Relaxed structures from a DFT study of these cases:
- a 2-atom Ni cluster on bare WC(0001), ending in W
- a single Ni adatom on bare WC(0001), ending in W
- a 3-atom Ni cluster on bare WC(0001), ending in W
- a 4-atom Ni cluster on bare WC(0001), ending in W
- a 5-atom Ni cluster on bare WC(0001), ending in W
- a 6-atom Ni cluster on bare WC(0001), ending in W

They can include metastable forms and reference structures, such as a clean host or a free molecule. Learned potentials proposed many of the starting structures, and made any amorphous part.

A slab (C36Ni4W48), relaxed in RPBE with the first 36 atoms held:
88
Lattice="10.0706 0 0 -5.0353 8.7213 0 0 0 27" pbc="T T F"
W 0 0 2
W 5.035 0 2
W 2.518 1.454 2
W 7.553 1.454 2
W 0 2.907 2
W 5.035 2.907 2
W -2.518 4.361 2
W 2.518 4.361 2
W 0 5.814 2
W 5.035 5.814 2
W -2.518 7.268 2
W 2.518 7.268 2
C 1.678 0 3.416
C 6.714 0 3.416
C -0.839 1.454 3.416
C 4.196 1.454 3.416
C 1.678 2.907 3.416
C 6.714 2.907 3.416
C -0.839 4.361 3.416
C 4.196 4.361 3.416
C -3.357 5.814 3.416
C 1.678 5.814 3.416
C -0.839 7.268 3.416
C 4.196 7.268 3.416
W 0 0 4.833
W 5.035 0 4.833
W 2.518 1.454 4.833
W 7.553 1.454 4.833
W 0 2.907 4.833
W 5.035 2.907 4.833
W -2.518 4.361 4.833
W 2.518 4.361 4.833
W 0 5.814 4.833
W 5.035 5.814 4.833
W -2.518 7.268 4.833
W 2.518 7.268 4.833
C 1.678 0 6.268
C 6.715 0 6.269
C 4.195 1.453 6.268
C 9.23 1.452 6.272
C 1.679 2.908 6.271
C 6.714 2.907 6.269
C -0.84 4.362 6.271
C 4.196 4.361 6.269
C -3.357 5.813 6.268
C 1.679 5.815 6.273
C -0.839 7.268 6.268
C 4.195 7.269 6.269
W 5.034 0.001 7.697
W 2.518 1.454 7.704
W 7.551 1.45 7.705
W 0 2.908 7.707
W 5.039 2.908 7.698
W -2.518 4.361 7.704
W 2.519 4.361 7.708
W 0 5.816 7.708
W 5.037 5.814 7.697
W -2.519 7.271 7.698
W 2.517 7.267 7.708
W 5.033 8.718 7.705
C 6.71 -0.001 9.143
C 4.196 1.452 9.141
C 6.712 2.908 9.146
C 4.207 4.361 9.133
C 6.713 5.813 9.141
C -0.845 7.277 9.133
C 4.197 7.265 9.143
C -3.356 8.72 9.146
C 9.224 1.441 9.155
C 1.69 2.904 9.153
C -0.848 4.37 9.153
C 1.682 5.82 9.17
W 5.032 0.007 10.51
W 2.543 1.434 10.544
W 7.517 1.443 10.548
W -0.009 2.892 10.549
W 5.041 2.903 10.511
W 7.523 4.373 10.544
W 5.043 5.814 10.51
W -2.524 7.27 10.511
W 5.044 8.685 10.548
W 2.573 4.358 10.566
W -0.031 5.861 10.566
W 2.527 7.283 10.552
Ni -0.813 1.5 12.381
Ni 1.554 3.013 12.413
Ni -0.685 4.306 12.413
Ni 1.586 5.655 12.405

A slab (C36Ni4W48, net moment 1.2 μB), relaxed in RPBE with the first 36 atoms held:
88
Lattice="10.0706 0 0 -5.0353 8.7213 0 0 0 27" pbc="T T F"
W 0 0 2
W 5.035 0 2
W 2.518 1.454 2
W 7.553 1.454 2
W 0 2.907 2
W 5.035 2.907 2
W -2.518 4.361 2
W 2.518 4.361 2
W 0 5.814 2
W 5.035 5.814 2
W -2.518 7.268 2
W 2.518 7.268 2
C 1.678 0 3.416
C 6.714 0 3.416
C -0.839 1.454 3.416
C 4.196 1.454 3.416
C 1.678 2.907 3.416
C 6.714 2.907 3.416
C -0.839 4.361 3.416
C 4.196 4.361 3.416
C -3.357 5.814 3.416
C 1.678 5.814 3.416
C -0.839 7.268 3.416
C 4.196 7.268 3.416
W 0 0 4.833
W 5.035 0 4.833
W 2.518 1.454 4.833
W 7.553 1.454 4.833
W 0 2.907 4.833
W 5.035 2.907 4.833
W -2.518 4.361 4.833
W 2.518 4.361 4.833
W 0 5.814 4.833
W 5.035 5.814 4.833
W -2.518 7.268 4.833
W 2.518 7.268 4.833
C 1.679 0 6.269
C 6.715 0 6.269
C -0.84 1.453 6.269
C 4.196 1.454 6.269
C 1.678 2.908 6.269
C 6.714 2.906 6.273
C -0.839 4.361 6.269
C 4.195 4.361 6.273
C -3.357 5.815 6.273
C 1.678 5.814 6.269
C -0.84 7.268 6.269
C 4.196 7.268 6.269
W -0.001 0.002 7.7
W 2.516 1.452 7.7
W 7.553 1.453 7.704
W 0.002 2.907 7.7
W 5.035 2.906 7.709
W -2.517 4.361 7.709
W 2.517 4.361 7.704
W 0.002 5.814 7.7
W 5.035 5.815 7.709
W -2.517 7.269 7.704
W 2.516 7.27 7.7
W -0.001 8.719 7.7
C 1.677 0.004 9.148
C 4.189 1.442 9.137
C -0.835 1.453 9.149
C 1.676 2.904 9.148
C -0.826 4.361 9.137
C 1.676 5.818 9.148
C -0.835 7.269 9.148
C 4.189 7.279 9.137
C 1.677 8.717 9.148
C 6.719 2.898 9.161
C 4.186 4.361 9.161
C -3.352 5.823 9.161
W -0.001 0.011 10.521
W 2.508 1.448 10.521
W 7.558 1.444 10.542
W 0.01 2.902 10.521
W 2.507 4.361 10.543
W 0.01 5.819 10.521
W -2.512 7.277 10.542
W 2.508 7.274 10.521
W -0.001 8.71 10.521
W 5.007 2.859 10.559
W -2.462 4.361 10.559
W 5.007 5.863 10.559
Ni 6.629 3.055 12.423
Ni 4.367 4.361 12.423
Ni 6.629 5.667 12.424
Ni 5.875 4.361 14.285

A slab (C36Ni5W48), relaxed in r2SCAN+rVV10 with the first 36 atoms held:
89
Lattice="10.0706 0 0 -5.0353 8.7213 0 0 0 27" pbc="T T F"
W 0 0 2
W 5.035 0 2
W 2.518 1.454 2
W 7.553 1.454 2
W 0 2.907 2
W 5.035 2.907 2
W -2.518 4.361 2
W 2.518 4.361 2
W 0 5.814 2
W 5.035 5.814 2
W -2.518 7.268 2
W 2.518 7.268 2
C 1.678 0 3.416
C 6.714 0 3.416
C -0.839 1.454 3.416
C 4.196 1.454 3.416
C 1.678 2.907 3.416
C 6.714 2.907 3.416
C -0.839 4.361 3.416
C 4.196 4.361 3.416
C -3.357 5.814 3.416
C 1.678 5.814 3.416
C -0.839 7.268 3.416
C 4.196 7.268 3.416
W 0 0 4.833
W 5.035 0 4.833
W 2.518 1.454 4.833
W 7.553 1.454 4.833
W 0 2.907 4.833
W 5.035 2.907 4.833
W -2.518 4.361 4.833
W 2.518 4.361 4.833
W 0 5.814 4.833
W 5.035 5.814 4.833
W -2.518 7.268 4.833
W 2.518 7.268 4.833
C 6.714 0.001 6.247
C -0.838 1.454 6.249
C 1.677 2.907 6.25
C 6.712 2.907 6.25
C 4.197 4.36 6.249
C 1.679 5.814 6.247
C -0.837 7.268 6.25
C 4.197 7.268 6.249
C 1.677 0.003 6.252
C 4.196 1.455 6.253
C -0.839 4.359 6.253
C 6.712 5.811 6.252
W -0.002 0.004 7.669
W 5.037 0 7.669
W 2.515 1.459 7.672
W 7.554 1.452 7.664
W -0.002 2.911 7.673
W 5.033 2.903 7.673
W 2.519 4.362 7.664
W 7.55 4.356 7.672
W 0.001 5.814 7.67
W 5.034 5.81 7.669
W -2.518 7.268 7.667
W 2.525 7.268 7.659
C 1.666 0.011 9.091
C 6.73 0.001 9.076
C 4.199 1.456 9.114
C 9.227 1.457 9.094
C 1.671 2.923 9.083
C 6.707 2.891 9.083
C -0.836 4.359 9.114
C 4.192 4.357 9.093
C 1.695 5.813 9.076
C 6.701 5.803 9.092
C -0.83 7.268 9.085
C 4.197 7.268 9.091
W 7.558 1.446 10.448
W 2.523 4.368 10.448
W 2.531 7.268 10.442
W 10.042 0.009 10.478
W 2.487 1.498 10.491
W -0.003 2.904 10.485
W 5.033 2.91 10.484
W 7.523 4.316 10.492
W 0.056 5.832 10.485
W 5.007 5.805 10.478
W -2.55 7.268 10.469
W 0.056 8.704 10.485
Ni 4.088 1.185 12.27
Ni -0.949 4.631 12.271
Ni -3.2 5.87 12.28
Ni -1.038 7.268 12.319
Ni -3.2 8.666 12.28

A slab (C36Ni5W48, net moment 2.5 μB), relaxed in r2SCAN+rVV10 with the first 36 atoms held:
89
Lattice="10.0706 0 0 -5.0353 8.7213 0 0 0 27" pbc="T T F"
W 0 0 2
W 5.035 0 2
W 2.518 1.454 2
W 7.553 1.454 2
W 0 2.907 2
W 5.035 2.907 2
W -2.518 4.361 2
W 2.518 4.361 2
W 0 5.814 2
W 5.035 5.814 2
W -2.518 7.268 2
W 2.518 7.268 2
C 1.678 0 3.416
C 6.714 0 3.416
C -0.839 1.454 3.416
C 4.196 1.454 3.416
C 1.678 2.907 3.416
C 6.714 2.907 3.416
C -0.839 4.361 3.416
C 4.196 4.361 3.416
C -3.357 5.814 3.416
C 1.678 5.814 3.416
C -0.839 7.268 3.416
C 4.196 7.268 3.416
W 0 0 4.833
W 5.035 0 4.833
W 2.518 1.454 4.833
W 7.553 1.454 4.833
W 0 2.907 4.833
W 5.035 2.907 4.833
W -2.518 4.361 4.833
W 2.518 4.361 4.833
W 0 5.814 4.833
W 5.035 5.814 4.833
W -2.518 7.268 4.833
W 2.518 7.268 4.833
C 1.68 0.001 6.249
C -0.84 1.454 6.248
C 6.712 2.906 6.249
C -0.839 4.36 6.249
C -3.357 5.816 6.248
C 4.196 7.268 6.249
C 6.713 0 6.253
C 4.196 1.454 6.254
C 1.68 2.908 6.251
C 4.195 4.36 6.251
C 1.679 5.813 6.254
C -0.839 7.268 6.253
W 0.005 0 7.662
W 5.035 0 7.676
W 2.517 1.458 7.672
W 7.553 1.453 7.669
W -0.001 2.905 7.664
W 5.032 2.91 7.672
W 2.517 4.362 7.676
W 7.55 4.356 7.662
W -0.001 5.812 7.673
W 5.038 5.814 7.664
W -2.517 7.268 7.669
W 2.52 7.268 7.673
C 1.676 0 9.091
C 6.728 0.005 9.1
C -0.838 1.453 9.091
C 4.186 1.47 9.099
C 1.674 2.909 9.097
C 6.715 2.909 9.091
C -0.85 4.344 9.077
C 4.197 4.366 9.097
C -3.357 5.813 9.091
C 1.683 5.806 9.116
C -0.851 7.258 9.1
C 4.216 7.269 9.077
W 0.009 0.006 10.445
W -0.002 2.898 10.449
W 7.543 4.355 10.445
W 5.045 5.812 10.449
W 5.02 0.026 10.495
W 2.486 1.464 10.484
W 7.575 1.474 10.478
W 5.042 2.939 10.485
W 2.521 4.355 10.491
W -0.043 5.761 10.484
W -2.546 7.259 10.478
W 2.585 7.278 10.484
Ni 4.231 1.393 12.31
Ni 1.547 6.042 12.268
Ni -0.696 7.32 12.291
Ni 1.561 8.623 12.291
Ni 0.016 8.694 13.968

A slab (C36Ni5W48, net moment 2.5 μB), relaxed in r2SCAN+rVV10 with the first 36 atoms held:
89
Lattice="10.0706 0 0 -5.0353 8.7213 0 0 0 27" pbc="T T F"
W 0 0 2
W 5.035 0 2
W 2.518 1.454 2
W 7.553 1.454 2
W 0 2.907 2
W 5.035 2.907 2
W -2.518 4.361 2
W 2.518 4.361 2
W 0 5.814 2
W 5.035 5.814 2
W -2.518 7.268 2
W 2.518 7.268 2
C 1.678 0 3.416
C 6.714 0 3.416
C -0.839 1.454 3.416
C 4.196 1.454 3.416
C 1.678 2.907 3.416
C 6.714 2.907 3.416
C -0.839 4.361 3.416
C 4.196 4.361 3.416
C -3.357 5.814 3.416
C 1.678 5.814 3.416
C -0.839 7.268 3.416
C 4.196 7.268 3.416
W 0 0 4.833
W 5.035 0 4.833
W 2.518 1.454 4.833
W 7.553 1.454 4.833
W 0 2.907 4.833
W 5.035 2.907 4.833
W -2.518 4.361 4.833
W 2.518 4.361 4.833
W 0 5.814 4.833
W 5.035 5.814 4.833
W -2.518 7.268 4.833
W 2.518 7.268 4.833
C -0.839 1.453 6.249
C -0.839 4.361 6.25
C 1.678 5.814 6.249
C 6.712 0.001 6.25
C 4.195 1.451 6.255
C 1.68 2.906 6.25
C 6.715 2.907 6.251
C 4.195 4.362 6.251
C -3.356 5.816 6.255
C -0.841 7.269 6.252
C 4.196 7.268 6.25
C -3.355 8.72 6.252
W 0 0.002 7.664
W 2.515 1.449 7.674
W 7.554 1.454 7.668
W 0.005 2.907 7.663
W 5.035 2.907 7.667
W -2.514 4.361 7.671
W 2.517 4.362 7.668
W 0.002 5.815 7.664
W 5.034 5.817 7.671
W -2.519 7.266 7.678
W 2.515 7.272 7.663
W -0.003 8.717 7.673
C 6.714 -0.001 9.095
C 4.186 1.437 9.099
C -0.834 1.455 9.09
C 1.678 2.907 9.095
C 6.731 2.902 9.09
C -0.821 4.361 9.079
C 4.183 4.373 9.091
C -3.354 5.819 9.118
C 1.677 5.819 9.09
C -0.84 7.263 9.101
C 4.187 7.284 9.079
C -3.361 8.718 9.101
W 0.012 2.9 10.448
W 2.506 7.274 10.448
W -0.004 0.008 10.45
W 2.486 1.443 10.493
W 7.574 1.442 10.476
W 5.02 2.882 10.462
W -2.45 4.35 10.484
W 2.497 4.374 10.476
W 0.009 5.815 10.45
W 4.992 5.867 10.484
W -2.522 7.261 10.493
W 0.006 8.689 10.493
Ni 4.248 1.544 12.271
Ni 6.569 2.977 12.286
Ni 4.329 4.27 12.286
Ni 6.563 5.553 12.313
Ni 5.751 4.147 14.098

A slab (C36Ni5W48), relaxed in RPBE with the first 36 atoms held:
89
Lattice="10.0706 0 0 -5.0353 8.7213 0 0 0 27" pbc="T T F"
W 0 0 2
W 5.035 0 2
W 2.518 1.454 2
W 7.553 1.454 2
W 0 2.907 2
W 5.035 2.907 2
W -2.518 4.361 2
W 2.518 4.361 2
W 0 5.814 2
W 5.035 5.814 2
W -2.518 7.268 2
W 2.518 7.268 2
C 1.678 0 3.416
C 6.714 0 3.416
C -0.839 1.454 3.416
C 4.196 1.454 3.416
C 1.678 2.907 3.416
C 6.714 2.907 3.416
C -0.839 4.361 3.416
C 4.196 4.361 3.416
C -3.357 5.814 3.416
C 1.678 5.814 3.416
C -0.839 7.268 3.416
C 4.196 7.268 3.416
W 0 0 4.833
W 5.035 0 4.833
W 2.518 1.454 4.833
W 7.553 1.454 4.833
W 0 2.907 4.833
W 5.035 2.907 4.833
W -2.518 4.361 4.833
W 2.518 4.361 4.833
W 0 5.814 4.833
W 5.035 5.814 4.833
W -2.518 7.268 4.833
W 2.518 7.268 4.833
C 1.678 0.002 6.271
C 6.713 0.001 6.266
C -0.838 1.454 6.268
C 4.196 1.455 6.272
C 1.677 2.907 6.268
C 6.712 2.908 6.268
C -0.839 4.36 6.272
C 4.197 4.36 6.268
C 1.678 5.814 6.266
C 6.713 5.813 6.271
C -0.839 7.268 6.269
C 4.197 7.268 6.267
W 0 0.003 7.702
W 5.036 0 7.705
W 2.515 1.457 7.707
W 7.553 1.452 7.698
W -0.001 2.911 7.706
W 5.034 2.903 7.707
W 2.518 4.362 7.698
W 7.551 4.357 7.707
W 0.001 5.814 7.705
W 5.035 5.811 7.702
W -2.517 7.268 7.707
W 2.524 7.268 7.693
C 1.669 0.009 9.149
C 6.725 0.002 9.13
C 9.228 1.455 9.143
C 1.674 2.918 9.136
C 6.709 2.896 9.136
C 4.192 4.359 9.143
C 1.689 5.813 9.13
C 6.705 5.806 9.149
C -0.831 7.268 9.143
C 4.197 7.268 9.14
C 4.199 1.455 9.166
C -0.837 4.359 9.166
W 10.041 0.009 10.54
W 7.558 1.445 10.512
W 0.001 2.899 10.546
W 5.036 2.916 10.546
W 2.523 4.369 10.513
W 5.005 5.806 10.54
W 2.531 7.268 10.504
W 2.492 1.495 10.563
W 7.527 4.32 10.563
W 0.051 5.827 10.554
W -2.544 7.268 10.552
W 0.051 8.709 10.554
Ni 4.112 1.224 12.404
Ni -0.924 4.59 12.404
Ni -3.224 5.853 12.416
Ni -3.224 8.683 12.416
Ni -1.015 7.268 12.46

A slab (C36Ni5W48, net moment 1.4 μB), relaxed in RPBE with the first 36 atoms held:
89
Lattice="10.0706 0 0 -5.0353 8.7213 0 0 0 27" pbc="T T F"
W 0 0 2
W 5.035 0 2
W 2.518 1.454 2
W 7.553 1.454 2
W 0 2.907 2
W 5.035 2.907 2
W -2.518 4.361 2
W 2.518 4.361 2
W 0 5.814 2
W 5.035 5.814 2
W -2.518 7.268 2
W 2.518 7.268 2
C 1.678 0 3.416
C 6.714 0 3.416
C -0.839 1.454 3.416
C 4.196 1.454 3.416
C 1.678 2.907 3.416
C 6.714 2.907 3.416
C -0.839 4.361 3.416
C 4.196 4.361 3.416
C -3.357 5.814 3.416
C 1.678 5.814 3.416
C -0.839 7.268 3.416
C 4.196 7.268 3.416
W 0 0 4.833
W 5.035 0 4.833
W 2.518 1.454 4.833
W 7.553 1.454 4.833
W 0 2.907 4.833
W 5.035 2.907 4.833
W -2.518 4.361 4.833
W 2.518 4.361 4.833
W 0 5.814 4.833
W 5.035 5.814 4.833
W -2.518 7.268 4.833
W 2.518 7.268 4.833
C 1.679 0.001 6.268
C 6.714 0 6.27
C -0.839 1.454 6.267
C 4.196 1.454 6.272
C 1.68 2.908 6.27
C 6.712 2.907 6.268
C -0.839 4.361 6.268
C 4.195 4.36 6.27
C -3.357 5.815 6.267
C 1.679 5.813 6.272
C -0.839 7.268 6.27
C 4.196 7.268 6.268
W 0.005 0 7.697
W 5.035 0 7.707
W 2.517 1.457 7.706
W 7.553 1.454 7.702
W 0 2.906 7.699
W 5.033 2.909 7.706
W 2.517 4.362 7.71
W 7.55 4.357 7.697
W -0.001 5.812 7.706
W 5.036 5.814 7.699
W -2.518 7.268 7.702
W 2.52 7.268 7.707
C 1.679 0.003 9.143
C 6.726 0.004 9.148
C -0.837 1.455 9.142
C 1.677 2.908 9.149
C 6.711 2.908 9.143
C -0.847 4.35 9.133
C 4.196 4.363 9.149
C 6.712 5.813 9.142
C -0.849 7.259 9.148
C 4.21 7.269 9.133
C 4.189 1.465 9.155
C 1.681 5.81 9.168
W 0.013 0.005 10.511
W 7.577 1.472 10.541
W -0.003 2.899 10.515
W 7.542 4.352 10.511
W 5.044 5.813 10.515
W -2.546 7.256 10.541
W 5.027 0.015 10.553
W 2.494 1.467 10.553
W 5.035 2.934 10.553
W 2.52 4.356 10.557
W -0.04 5.772 10.553
W 2.575 7.281 10.553
Ni 4.257 1.349 12.436
Ni 1.569 6.004 12.401
Ni -0.749 7.335 12.426
Ni 1.575 8.677 12.426
Ni 0.044 8.646 14.2

A slab (C36Ni6W48, net moment 2.5 μB), relaxed in r2SCAN+rVV10 with the first 36 atoms held:
90
Lattice="10.0706 0 0 -5.0353 8.7213 0 0 0 27" pbc="T T F"
W 0 0 2
W 5.035 0 2
W 2.518 1.454 2
W 7.553 1.454 2
W 0 2.907 2
W 5.035 2.907 2
W -2.518 4.361 2
W 2.518 4.361 2
W 0 5.814 2
W 5.035 5.814 2
W -2.518 7.268 2
W 2.518 7.268 2
C 1.678 0 3.416
C 6.714 0 3.416
C -0.839 1.454 3.416
C 4.196 1.454 3.416
C 1.678 2.907 3.416
C 6.714 2.907 3.416
C -0.839 4.361 3.416
C 4.196 4.361 3.416
C -3.357 5.814 3.416
C 1.678 5.814 3.416
C -0.839 7.268 3.416
C 4.196 7.268 3.416
W 0 0 4.833
W 5.035 0 4.833
W 2.518 1.454 4.833
W 7.553 1.454 4.833
W 0 2.907 4.833
W 5.035 2.907 4.833
W -2.518 4.361 4.833
W 2.518 4.361 4.833
W 0 5.814 4.833
W 5.035 5.814 4.833
W -2.518 7.268 4.833
W 2.518 7.268 4.833
C 6.715 0.002 6.249
C 6.715 2.906 6.249
C -0.839 4.362 6.249
C 1.677 5.815 6.249
C 6.712 5.814 6.249
C 4.197 7.266 6.249
C -0.839 1.454 6.253
C 4.198 1.454 6.251
C 1.677 2.909 6.251
C 4.196 4.36 6.253
C -0.84 7.268 6.253
C -3.358 8.72 6.251
W 5.04 0.001 7.669
W 2.517 1.454 7.667
W 7.562 1.454 7.669
W -0.002 2.912 7.669
W 5.04 2.906 7.669
W -2.518 4.361 7.665
W 2.514 4.364 7.669
W -0.005 5.822 7.669
W 5.03 5.806 7.669
W -2.521 7.264 7.669
W 2.518 7.268 7.665
W 5.034 8.717 7.669
C -0.835 1.454 9.11
C 4.21 1.454 9.085
C 1.672 2.92 9.085
C 6.735 2.909 9.083
C -0.851 4.379 9.083
C 4.195 4.359 9.11
C 1.669 5.834 9.083
C 6.704 5.795 9.083
C -0.841 7.272 9.11
C 4.184 7.25 9.083
C -3.364 8.709 9.086
C 1.7 8.72 9.083
W 5.088 0.021 10.482
W 2.517 1.453 10.481
W 7.57 1.454 10.478
W 5.089 2.887 10.481
W -0.009 2.964 10.482
W -2.518 4.361 10.453
W 2.473 4.397 10.481
W -0.009 5.83 10.478
W 5.027 5.799 10.477
W -2.562 7.231 10.482
W 2.518 7.268 10.453
W 5.026 8.664 10.482
Ni 1.776 0.168 12.349
Ni -0.447 1.453 12.289
Ni 4.002 1.454 12.349
Ni 1.776 2.739 12.349
Ni 4 4.022 12.287
Ni -1.036 7.608 12.289

A slab (C36Ni6W48, net moment 2.6 μB), relaxed in r2SCAN+rVV10 with the first 36 atoms held:
90
Lattice="10.0706 0 0 -5.0353 8.7213 0 0 0 27" pbc="T T F"
W 0 0 2
W 5.035 0 2
W 2.518 1.454 2
W 7.553 1.454 2
W 0 2.907 2
W 5.035 2.907 2
W -2.518 4.361 2
W 2.518 4.361 2
W 0 5.814 2
W 5.035 5.814 2
W -2.518 7.268 2
W 2.518 7.268 2
C 1.678 0 3.416
C 6.714 0 3.416
C -0.839 1.454 3.416
C 4.196 1.454 3.416
C 1.678 2.907 3.416
C 6.714 2.907 3.416
C -0.839 4.361 3.416
C 4.196 4.361 3.416
C -3.357 5.814 3.416
C 1.678 5.814 3.416
C -0.839 7.268 3.416
C 4.196 7.268 3.416
W 0 0 4.833
W 5.035 0 4.833
W 2.518 1.454 4.833
W 7.553 1.454 4.833
W 0 2.907 4.833
W 5.035 2.907 4.833
W -2.518 4.361 4.833
W 2.518 4.361 4.833
W 0 5.814 4.833
W 5.035 5.814 4.833
W -2.518 7.268 4.833
W 2.518 7.268 4.833
C -0.838 1.452 6.25
C 6.714 2.906 6.247
C -0.837 4.361 6.248
C -3.356 5.815 6.247
C -0.838 7.269 6.249
C 1.676 0 6.251
C 6.712 0 6.25
C 4.195 1.453 6.253
C 1.678 2.906 6.252
C 4.196 4.361 6.251
C 1.678 5.815 6.252
C 4.195 7.269 6.253
W 5.032 0.005 7.673
W 2.513 1.45 7.673
W 7.554 1.454 7.666
W -0.001 2.904 7.669
W 5.037 2.907 7.668
W -2.508 4.361 7.658
W 2.518 4.361 7.673
W -0.001 5.818 7.669
W 5.038 5.814 7.668
W -2.516 7.268 7.665
W 2.513 7.272 7.673
W 5.032 8.717 7.673
C 6.702 0.016 9.086
C 9.227 1.45 9.098
C 4.195 1.451 9.112
C 1.663 2.896 9.094
C 6.736 2.906 9.076
C -0.835 4.36 9.089
C 4.213 4.361 9.087
C -3.334 5.815 9.075
C 1.663 5.825 9.094
C -0.843 7.272 9.098
C 4.194 7.27 9.111
C -3.367 8.705 9.086
W -2.495 4.361 10.438
W 5.026 0.008 10.487
W 2.472 1.417 10.489
W 7.558 1.456 10.454
W -0.026 2.897 10.477
W 5.097 2.923 10.476
W 2.494 4.361 10.488
W -0.027 5.825 10.477
W 5.099 5.8 10.475
W -2.512 7.265 10.453
W 2.471 7.305 10.489
W 5.026 8.713 10.486
Ni 4.05 1.761 12.291
Ni 1.847 3.007 12.336
Ni 4.089 4.372 12.312
Ni 1.844 5.716 12.338
Ni 4.052 6.97 12.287
Ni 2.623 4.355 14.044

A slab (C36Ni6W48), relaxed in RPBE with the first 36 atoms held:
90
Lattice="10.0706 0 0 -5.0353 8.7213 0 0 0 27" pbc="T T F"
W 0 0 2
W 5.035 0 2
W 2.518 1.454 2
W 7.553 1.454 2
W 0 2.907 2
W 5.035 2.907 2
W -2.518 4.361 2
W 2.518 4.361 2
W 0 5.814 2
W 5.035 5.814 2
W -2.518 7.268 2
W 2.518 7.268 2
C 1.678 0 3.416
C 6.714 0 3.416
C -0.839 1.454 3.416
C 4.196 1.454 3.416
C 1.678 2.907 3.416
C 6.714 2.907 3.416
C -0.839 4.361 3.416
C 4.196 4.361 3.416
C -3.357 5.814 3.416
C 1.678 5.814 3.416
C -0.839 7.268 3.416
C 4.196 7.268 3.416
W 0 0 4.833
W 5.035 0 4.833
W 2.518 1.454 4.833
W 7.553 1.454 4.833
W 0 2.907 4.833
W 5.035 2.907 4.833
W -2.518 4.361 4.833
W 2.518 4.361 4.833
W 0 5.814 4.833
W 5.035 5.814 4.833
W -2.518 7.268 4.833
W 2.518 7.268 4.833
C 1.678 -0.001 6.269
C 6.714 0.001 6.267
C -0.839 1.454 6.27
C 4.197 1.454 6.269
C 1.678 2.908 6.269
C 6.714 2.906 6.267
C -0.839 4.362 6.267
C 4.196 4.361 6.27
C 1.677 5.814 6.267
C 6.712 5.814 6.267
C -0.839 7.268 6.27
C 4.197 7.267 6.267
W 5.039 0.001 7.704
W 2.518 1.454 7.706
W 7.56 1.454 7.703
W -0.001 2.911 7.704
W 5.039 2.906 7.704
W -2.518 4.361 7.7
W 2.515 4.363 7.704
W -0.004 5.821 7.703
W 5.031 5.808 7.703
W -2.52 7.265 7.704
W 2.518 7.268 7.7
W 5.034 8.718 7.704
C 4.206 1.454 9.14
C 1.673 2.916 9.14
C 6.728 2.909 9.135
C -0.848 4.372 9.135
C 1.673 5.827 9.135
C 6.708 5.801 9.135
C 4.188 7.257 9.135
C -3.362 8.713 9.14
C 1.692 8.72 9.135
C -0.836 1.454 9.162
C 4.194 4.358 9.162
C -0.841 7.271 9.162
W 7.559 1.454 10.539
W -2.518 4.361 10.516
W -0.003 5.82 10.539
W 5.032 5.809 10.539
W 2.518 7.268 10.516
W 5.08 0.013 10.552
W 2.518 1.454 10.553
W 5.08 2.894 10.552
W -0.011 2.953 10.552
W 2.484 4.393 10.552
W -2.551 7.235 10.552
W 5.024 8.676 10.552
Ni -0.531 1.454 12.41
Ni 4.042 4.094 12.41
Ni -0.993 7.535 12.41
Ni 1.761 0.143 12.472
Ni 4.031 1.454 12.472
Ni 1.761 2.764 12.472

A slab (C36Ni6W48, net moment 1.4 μB), relaxed in RPBE with the first 36 atoms held:
90
Lattice="10.0706 0 0 -5.0353 8.7213 0 0 0 27" pbc="T T F"
W 0 0 2
W 5.035 0 2
W 2.518 1.454 2
W 7.553 1.454 2
W 0 2.907 2
W 5.035 2.907 2
W -2.518 4.361 2
W 2.518 4.361 2
W 0 5.814 2
W 5.035 5.814 2
W -2.518 7.268 2
W 2.518 7.268 2
C 1.678 0 3.416
C 6.714 0 3.416
C -0.839 1.454 3.416
C 4.196 1.454 3.416
C 1.678 2.907 3.416
C 6.714 2.907 3.416
C -0.839 4.361 3.416
C 4.196 4.361 3.416
C -3.357 5.814 3.416
C 1.678 5.814 3.416
C -0.839 7.268 3.416
C 4.196 7.268 3.416
W 0 0 4.833
W 5.035 0 4.833
W 2.518 1.454 4.833
W 7.553 1.454 4.833
W 0 2.907 4.833
W 5.035 2.907 4.833
W -2.518 4.361 4.833
W 2.518 4.361 4.833
W 0 5.814 4.833
W 5.035 5.814 4.833
W -2.518 7.268 4.833
W 2.518 7.268 4.833
C 1.677 0.001 6.269
C 6.712 0 6.269
C -0.838 1.453 6.268
C 4.195 1.453 6.271
C 1.678 2.907 6.27
C 6.714 2.906 6.266
C -0.837 4.361 6.266
C 4.196 4.361 6.268
C -3.356 5.815 6.266
C 1.678 5.815 6.27
C -0.839 7.269 6.268
C 4.195 7.269 6.271
W 5.033 0.004 7.708
W 2.514 1.451 7.708
W 7.554 1.454 7.7
W -0.001 2.904 7.702
W 5.037 2.907 7.703
W -2.51 4.361 7.693
W 2.518 4.361 7.707
W -0.001 5.817 7.702
W 5.037 5.814 7.703
W -2.517 7.268 7.7
W 2.514 7.271 7.708
W 5.033 8.718 7.708
C 6.706 0.012 9.14
C 9.228 1.45 9.148
C 1.667 2.899 9.147
C 6.731 2.907 9.129
C -0.835 4.361 9.139
C 4.211 4.361 9.138
C -3.34 5.815 9.129
C 1.667 5.823 9.147
C -0.843 7.271 9.148
C -3.365 8.71 9.14
C 4.193 1.452 9.164
C 4.193 7.269 9.164
W 7.56 1.46 10.519
W -0.024 2.896 10.543
W 5.089 2.92 10.544
W -2.495 4.361 10.503
W -0.024 5.825 10.543
W 5.09 5.802 10.544
W -2.511 7.262 10.519
W 5.028 0.005 10.553
W 2.475 1.42 10.56
W 2.501 4.361 10.55
W 2.475 7.301 10.559
W 5.027 8.716 10.553
Ni 4.076 1.689 12.407
Ni 4.095 4.361 12.44
Ni 4.076 7.033 12.407
Ni 1.801 3.024 12.459
Ni 1.801 5.698 12.459
Ni 2.621 4.36 14.249
